Relaxed structures: P6/mmm NbB2(10-11) on Fm-3m PbSe(110)

4 cells of NbB2(10-11) on 2 of PbSe(110), with [1-210] along [001]; the film is strained by +1.8% and −0.8% in the plane and +0.2% along its normal. The learned potential PET-MAD placed the film on the substrate, for up to three pairs of terminations. DFT then relaxed up to 6 Å on each side of the interface, with the rest of the substrate held and the rest of the film rigid, and the same atoms of each slab alone.

The interface (48 B, 24 Nb, 22 Pb and 22 Se atoms), relaxed in r2SCAN+rVV10:
116
Lattice="0 6.145 0 -8.6904 0 0 0 0 50.4" pbc="T T F"
Pb -8.689 0.197 7.691
Pb -4.343 0.197 7.691
Se -4.348 2.986 7.654
Se -0.003 2.986 7.654
Pb -6.521 3.083 9.597
Pb -2.175 3.083 9.597
Se -6.516 6.138 9.622
Se -2.171 6.138 9.622
Pb -8.689 0.026 12.005
Pb -4.344 0.026 12.005
Se -8.688 3.039 12.006
Se -4.343 3.039 12.006
Se -6.518 0 14.087
Se -2.173 0 14.087
Pb -6.518 3.072 14.087
Pb -2.173 3.072 14.087
Pb -4.345 0 16.26
Pb 0 0 16.26
Se -4.345 3.072 16.26
Se 0 3.072 16.26
Se -6.518 0 18.432
Se -2.173 0 18.432
Pb -6.518 3.072 18.432
Pb -2.173 3.072 18.432
Pb -4.345 0 20.605
Pb 0 0 20.605
Se -4.345 3.072 20.605
Se 0 3.072 20.605
Se -6.518 0 22.778
Se -2.173 0 22.778
Pb -6.518 3.072 22.778
Pb -2.173 3.072 22.778
Se -0.034 3.033 24.982
Pb -4.342 6.059 25.105
Pb -0.014 6.073 25.067
Se -4.355 3.034 25.167
Pb -6.613 2.835 27.05
Pb -2.175 2.833 27.132
Se -6.521 6.115 27.136
Se -2.142 6.105 27.116
Pb -8.641 5.02 29.282
Pb -4.468 3.452 29.508
Se -0.068 1.896 29.939
Se -4.396 0.384 29.988
B -3.192 0.352 31.613
B -7.558 1.879 31.616
B -3.253 3.415 31.674
B -7.638 4.956 31.705
Nb -0.857 0.355 32.1
Nb -5.222 1.866 32.108
Nb -0.844 3.404 32.093
Nb -5.217 4.963 32.066
B -7.058 3.416 32.249
B -2.69 4.95 32.229
B -7.077 0.342 32.262
B -2.715 1.884 32.271
B -5.949 0.344 33.727
B -1.601 1.88 33.727
B -5.96 3.412 33.743
B -1.612 4.953 33.739
Nb -3.476 0.34 34.104
Nb -7.817 1.88 34.112
Nb -3.501 3.419 34.079
Nb -7.838 4.947 34.086
B -1.026 0.341 34.436
B -5.375 1.879 34.445
B -1.021 3.416 34.429
B -5.364 4.949 34.421
B -8.559 0.343 35.824
B -4.211 1.878 35.822
B -8.563 3.413 35.829
B -4.218 4.95 35.825
Nb -6.107 0.341 36.181
Nb -1.758 1.878 36.171
Nb -6.107 3.416 36.197
Nb -1.77 4.949 36.194
B -3.645 0.341 36.52
B -7.99 1.877 36.52
B -3.645 3.414 36.52
B -7.99 4.95 36.52
B -2.5 0.341 37.914
B -6.846 1.878 37.914
B -2.5 3.414 37.914
B -6.846 4.95 37.914
Nb -0.061 0.342 38.261
Nb -4.406 1.878 38.261
Nb -0.061 3.414 38.261
Nb -4.406 4.95 38.261
B -6.299 0.341 38.61
B -1.954 1.877 38.61
B -6.299 3.414 38.61
B -1.954 4.95 38.61
B -5.154 0.341 40.007
B -0.809 1.877 40.007
B -5.154 3.413 40.007
B -0.809 4.949 40.007
Nb -2.705 0.341 40.338
Nb -7.05 1.877 40.338
Nb -2.705 3.414 40.338
Nb -7.05 4.95 40.338
B -0.23 0.341 40.699
B -4.575 1.877 40.699
B -0.23 3.414 40.699
B -4.575 4.95 40.699
B -7.802 0.342 42.308
Nb -5.346 0.34 42.338
B -3.457 1.878 42.308
Nb -1.001 1.877 42.338
B -7.802 3.414 42.308
Nb -5.346 3.413 42.338
Nb -1.001 4.949 42.338
B -3.457 4.95 42.308
B -2.813 0.342 42.721
B -7.159 1.878 42.721
B -2.813 3.414 42.721
B -7.159 4.95 42.721

The strained slab of P6/mmm NbB2(10-11) alone (48 B and 24 Nb atoms), relaxed in r2SCAN+rVV10:
72
Lattice="0 6.145 0 -8.6904 0 0 0 0 25.6" pbc="T T F"
B -3.439 0.319 7.3
B -7.784 1.856 7.3
B -3.439 3.392 7.3
B -7.784 4.928 7.3
B -7.16 0.319 7.669
Nb -0.944 0.319 7.698
Nb -5.289 1.856 7.698
B -2.815 1.856 7.67
B -7.16 3.392 7.669
Nb -0.944 3.392 7.698
Nb -5.289 4.928 7.698
B -2.815 4.928 7.669
B -6.035 0.319 9.324
B -1.69 1.856 9.324
B -6.035 3.392 9.324
B -1.69 4.928 9.324
Nb -3.552 0.319 9.694
Nb -7.897 1.856 9.694
Nb -3.552 3.392 9.694
Nb -7.897 4.928 9.694
B -1.094 0.319 10.009
B -5.439 1.856 10.009
B -1.094 3.392 10.009
B -5.439 4.928 10.009
B -8.618 0.319 11.408
B -4.273 1.856 11.408
B -8.618 3.392 11.408
B -4.273 4.928 11.408
Nb -6.156 0.319 11.766
Nb -1.811 1.856 11.766
Nb -6.156 3.392 11.766
Nb -1.811 4.928 11.766
B -3.701 0.319 12.103
B -8.046 1.856 12.103
B -3.701 3.392 12.103
B -8.046 4.928 12.103
B -2.557 0.32 13.497
B -6.902 1.856 13.497
B -2.557 3.392 13.497
B -6.902 4.928 13.497
Nb -0.117 0.32 13.845
Nb -4.462 1.856 13.845
Nb -0.117 3.392 13.845
Nb -4.462 4.929 13.845
B -6.355 0.319 14.193
B -2.01 1.856 14.193
B -6.355 3.392 14.193
B -2.01 4.928 14.193
B -5.211 0.319 15.591
B -0.865 1.855 15.591
B -5.211 3.391 15.591
B -0.865 4.928 15.591
Nb -2.761 0.319 15.921
Nb -7.106 1.856 15.921
Nb -2.761 3.392 15.921
Nb -7.106 4.928 15.921
B -0.286 0.319 16.282
B -4.631 1.855 16.282
B -0.286 3.392 16.282
B -4.631 4.928 16.282
B -7.858 0.32 17.892
Nb -5.402 0.319 17.921
B -3.513 1.856 17.892
Nb -1.057 1.855 17.921
B -7.858 3.392 17.892
Nb -5.402 3.391 17.921
B -3.513 4.929 17.892
Nb -1.057 4.927 17.921
B -2.87 0.32 18.304
B -7.215 1.856 18.304
B -2.87 3.392 18.304
B -7.215 4.928 18.304
